Sr3CaAs2H2 (Fmmm)

This crystal was modelled from Sr2AsH (P4/mmm; itself a randomly generated crystal) by replacing 25% of the Sr by Ca in an ordered pattern.

We optimised the atoms and lattice with plane-wave PBEsol in VASP, keeping the symmetry. For comparison we relaxed it with the machine-learned potential MACE-MPA-0.

Computing times, on virtual CPUs of a shared server
Method | k-points | One run
PBEsol (VASP) | 7×7×7 | 3.2 min on 2 CPUs
MACE-MPA-0 | n/a | under 1 s on 1 CPU
One run is the wall time to compute the 8-atom cell from scratch, at fixed geometry with those k-points, plus any analysis of its bands, orbitals and charges, which differs between methods.

data_Sr3CaAs2H2
_symmetry_space_group_name_H-M 'Fmmm'
_symmetry_Int_Tables_number 69
_cell_length_a 7.997
_cell_length_b 9.865
_cell_length_c 9.95
_cell_angle_alpha 90
_cell_angle_beta 90
_cell_angle_gamma 90
loop_
_atom_site_label
_atom_site_fract_x
_atom_site_fract_y
_atom_site_fract_z
H1 0 0 0.2604
As1 0.25 0.25 0
Ca1 0 0 0.5
Sr1 0 0 0
Sr2 0 0.25 0.25

Sr has 4 As at 3.17 to 3.19 and 2 H at 2.47 to 2.59 Å; Ca has 4 As at 3.17 and 2 H at 2.38 Å.

Method | Formation energy (eV/atom) | Volume per atom (Å³) | Bulk modulus (GPa)
PBEsol | −0.869 | 24.53 | n/a
MACE-MPA-0 | −0.858 | 25.20 | 39

It has no band gap in PBEsol.

At 0 K, MACE-MPA-0 finds no imaginary vibration in a supercell of 64 atoms. Its PBEsol energy of mixing from Sr2AsH and Ca2AsH in the P4/mmm structure is +13 meV/atom.